Relaxed point defects in HfTiO4 (P-1)

Each is one defect in a periodic cell, named by the atoms that it adds and removes. Nearby atoms may have rearranged, and its site needn't be the most stable one. Unless it was free, the lattice is the bulk crystal's, which may come from another functional.

One interstitial Mg atom (Hf16MgO64Ti16, charge +2), loosely relaxed in r2SCAN:
97
Lattice="-0.5554 -1.0788 10.6382 9.4808 -0.6269 5.44 -0.9285 9.4803 5.4822" pbc="T T T"
Hf -0.015 1.268 1.177
O 1.343 0.02 2.039
O 0.951 2.306 3.159
Ti 2.079 0.765 3.742
O 5.663 -0.153 4.739
O 0.789 -0.105 4.71
O 0.423 4.931 4.861
O 3.318 1.509 4.965
O 5.62 2.303 5.812
O 0.414 7.355 5.846
O 0.684 2.347 5.863
O 3.229 3.952 6.102
Hf 4.597 0.65 6.508
Hf -0.353 0.706 6.459
Hf -0.633 5.745 6.59
Hf 4.26 5.674 6.664
Ti 1.979 3.037 7.052
Ti 6.851 2.971 7.123
Ti 1.668 8.1 7.091
O 5.932 -0.638 7.408
O 1.042 -0.485 7.355
O 0.752 4.514 7.462
O 3.125 1.558 7.631
O 5.433 4.255 7.675
O 8.026 1.539 7.799
O 2.75 6.558 7.819
O 5.618 1.636 8.307
O 0.292 6.812 8.432
O 5.196 6.708 8.481
O 0.727 1.896 8.577
O 2.717 3.822 8.797
O 7.543 3.819 8.795
O 2.385 8.844 8.788
Ti 1.821 0.23 8.988
Ti 6.701 0.155 9.066
Ti 1.423 5.411 9.06
Ti 6.329 5.262 9.214
Hf 4.338 2.662 9.412
Hf 8.894 2.562 9.695
Hf 3.713 7.57 9.677
O 0.541 -0.591 10.018
O 5.393 -0.644 10.069
Mg 1.669 2.828 10.12
O 0.261 4.304 10.091
O 3.015 1.213 10.178
O 5.076 4.369 10.259
O 7.895 0.911 10.361
O 2.673 5.963 10.386
O 7.558 5.958 10.469
O 5.346 1.821 11.094
O 0.407 1.868 11.239
O 0.121 6.793 11.184
O 4.977 6.763 11.238
O 2.612 8.398 11.442
O 7.802 3.374 11.46
O 7.517 8.376 11.511
O 2.758 3.463 11.59
Hf 4.304 0.226 11.837
Hf -0.929 5.204 11.92
Hf 3.919 5.139 11.99
Ti 1.362 7.512 12.443
Ti 6.535 2.494 12.45
Ti 6.246 7.439 12.466
O 5.625 -1.092 12.712
Ti 1.596 2.513 12.748
O 5.224 3.845 12.903
O 0.304 3.941 12.941
O 2.829 1.032 13.065
O 7.728 1.007 13.135
O 2.447 6.033 13.164
O 7.336 5.957 13.198
O 5.267 1.203 13.705
O 4.9 6.192 13.825
O 0.023 6.318 13.784
O 7.273 3.325 14.087
O 7.019 8.281 14.14
O 2.148 8.363 14.09
O 2.366 3.361 14.228
Ti 6.346 -0.321 14.391
Ti 6.011 4.736 14.52
Ti 1.074 4.853 14.557
Hf 8.468 2.003 14.982
Hf 3.803 2.061 14.951
Hf 3.448 7.07 15.008
Hf 8.297 7.01 15.07
O 4.806 3.808 15.572
O 7.584 0.354 15.704
O 7.296 5.379 15.776
O 2.397 5.497 15.775
O 4.713 6.242 16.564
O 7.513 2.844 16.756
O 7.202 7.817 16.817
O 2.322 7.989 16.752
Ti 5.94 6.935 17.829
O 7.061 5.417 18.51
O 6.7 7.77 19.468
Hf 8.015 6.523 20.402

One interstitial Mg atom (Hf16MgO64Ti16, atomic moments summing to 1.8 μB), loosely relaxed in r2SCAN:
97
Lattice="-0.5554 -1.0788 10.6382 9.4808 -0.6269 5.44 -0.9285 9.4803 5.4822" pbc="T T T"
Hf -0.002 1.32 1.118
O 1.351 0.095 2.017
O 0.931 2.339 3.119
Ti 2.093 0.755 3.762
O 0.757 -0.067 4.706
O 0.397 4.954 4.691
O 5.637 -0.152 4.764
O 3.28 1.481 5.071
O 0.696 2.374 5.821
O 0.38 7.405 5.789
O 5.608 2.266 5.893
O 3.255 3.924 6.188
Hf -0.314 0.743 6.507
Hf -0.665 5.795 6.498
Hf 4.556 0.649 6.597
Hf 4.253 5.718 6.617
Ti 1.94 3.047 7.124
Ti 1.598 8.105 7.093
Ti 6.859 2.998 7.154
O 0.716 4.562 7.342
O 5.914 -0.602 7.437
O 1.031 -0.514 7.37
O 5.577 4.428 7.523
O 3.087 1.521 7.771
O 8.007 1.523 7.804
O 2.757 6.579 7.796
O 0.252 6.949 8.334
O 5.543 1.706 8.441
O 0.609 1.805 8.375
O 5.168 6.744 8.503
O 7.544 3.812 8.807
O 2.517 3.693 8.933
Ti 1.447 5.504 8.858
O 2.33 8.802 8.85
Ti 1.784 0.311 9.028
Ti 6.65 0.209 9.106
Ti 6.287 5.258 9.166
Hf 4.088 2.556 9.629
Hf 8.873 2.548 9.71
Hf 3.684 7.554 9.734
O 0.002 4.485 9.945
O 0.486 -0.58 10.003
O 5.392 -0.676 10.087
O 5.044 4.344 10.163
O 3.037 0.948 10.328
O 7.875 0.912 10.39
O 2.635 5.887 10.4
O 7.537 5.979 10.426
Mg 1.497 3.662 10.67
O 0.483 1.913 11.108
O 5.35 1.751 11.172
O 4.985 6.77 11.244
O 0.093 6.871 11.151
O 7.812 3.379 11.454
O 2.624 8.378 11.491
O 7.51 8.403 11.533
O 3.084 3.301 11.565
Hf -0.939 5.252 11.846
Hf 4.296 0.152 11.882
Hf 3.983 5.144 11.988
Ti 6.55 2.475 12.449
Ti 1.323 7.501 12.479
Ti 6.254 7.476 12.5
O 0.616 4.106 12.555
O 5.624 -1.113 12.756
Ti 1.66 2.366 12.8
O 5.334 3.914 12.833
O 7.677 0.983 13.122
O 2.862 0.879 13.179
O 2.492 6.026 13.155
O 7.327 5.962 13.165
O 0.02 6.302 13.708
O 5.271 1.212 13.779
O 4.905 6.204 13.83
O 7.227 3.276 14.117
O 2.086 8.341 14.125
O 2.497 3.302 14.196
O 6.976 8.29 14.168
Ti 6.338 -0.328 14.421
Ti 1.163 4.761 14.377
Ti 6.014 4.73 14.504
Hf 8.528 2.012 14.942
Hf 3.818 2.003 15.027
Hf 3.407 7.057 15.005
Hf 8.291 7.036 15.056
O 4.8 3.794 15.525
O 7.587 0.386 15.7
O 2.405 5.447 15.726
O 7.247 5.435 15.768
O 4.72 6.256 16.554
O 7.541 2.83 16.79
O 2.359 7.897 16.795
O 7.206 7.851 16.851
Ti 5.954 6.943 17.827
O 7.059 5.448 18.493
O 6.687 7.77 19.493
Hf 8.036 6.51 20.348

One interstitial Mg atom (Hf16MgO64Ti16, charge +1, atomic moments summing to 0.9 μB), loosely relaxed in r2SCAN:
97
Lattice="-0.5554 -1.0788 10.6382 9.4808 -0.6269 5.44 -0.9285 9.4803 5.4822" pbc="T T T"
Hf -0.007 1.326 1.124
O 1.344 0.079 2.023
O 0.934 2.326 3.108
Ti 2.092 0.754 3.772
O 0.759 -0.071 4.711
O 0.408 4.958 4.69
O 5.634 -0.152 4.765
O 3.28 1.482 5.069
O 0.703 2.374 5.822
O 0.387 7.398 5.81
O 5.608 2.271 5.885
O 3.247 3.924 6.19
Hf -0.32 0.74 6.51
Hf -0.678 5.784 6.494
Hf 4.562 0.652 6.596
Hf 4.261 5.71 6.613
Ti 1.943 3.024 7.107
Ti 6.862 3.001 7.145
Ti 1.592 8.123 7.091
O 0.746 4.565 7.343
O 5.914 -0.603 7.438
O 1.031 -0.513 7.374
O 5.578 4.424 7.522
O 3.093 1.54 7.771
O 8.005 1.528 7.803
O 2.724 6.545 7.797
O 5.545 1.709 8.436
O 0.619 1.807 8.381
O 0.261 6.914 8.356
O 5.152 6.737 8.496
O 7.552 3.82 8.799
O 2.319 8.787 8.848
O 2.514 3.734 8.916
Ti 1.422 5.503 8.865
Ti 1.784 0.304 9.033
Ti 6.649 0.214 9.108
Ti 6.288 5.259 9.164
Hf 4.095 2.564 9.623
Hf 8.876 2.545 9.695
Hf 3.691 7.559 9.741
O 0.025 4.508 9.932
O 0.495 -0.579 10.012
O 5.39 -0.674 10.088
O 5.044 4.35 10.163
O 3.032 0.96 10.317
O 7.882 0.914 10.388
O 2.611 5.88 10.387
O 7.541 5.979 10.428
Mg 1.507 3.684 10.689
O 0.485 1.923 11.11
O 5.355 1.756 11.163
O 4.982 6.769 11.244
O 0.087 6.866 11.162
O 7.823 3.375 11.448
O 2.624 8.377 11.49
O 7.512 8.405 11.534
O 3.095 3.296 11.563
Hf 4.309 0.156 11.871
Hf -0.946 5.252 11.868
Hf 3.992 5.141 11.993
Ti 6.555 2.474 12.446
Ti 1.325 7.507 12.477
Ti 6.254 7.48 12.5
O 0.609 4.094 12.575
O 5.621 -1.112 12.758
Ti 1.674 2.34 12.77
O 5.338 3.908 12.836
O 7.681 0.986 13.124
O 2.862 0.869 13.166
O 2.492 6.025 13.152
O 7.338 5.968 13.17
O 0.021 6.296 13.726
O 5.269 1.214 13.772
O 4.91 6.197 13.828
O 7.244 3.283 14.11
O 2.087 8.344 14.126
O 2.447 3.28 14.194
O 6.972 8.291 14.172
Ti 6.334 -0.323 14.424
Ti 1.161 4.781 14.387
Ti 6.02 4.726 14.505
Hf 8.528 2.004 14.941
Hf 3.815 2.004 15.02
Hf 3.419 7.061 14.995
Hf 8.273 7.042 15.074
O 4.787 3.796 15.517
O 7.59 0.386 15.702
O 2.401 5.446 15.716
O 7.246 5.43 15.776
O 4.714 6.258 16.555
O 7.55 2.834 16.782
O 2.351 7.891 16.795
O 7.202 7.852 16.851
Ti 5.947 6.946 17.829
O 7.057 5.456 18.503
O 6.686 7.775 19.493
Hf 8.027 6.518 20.354
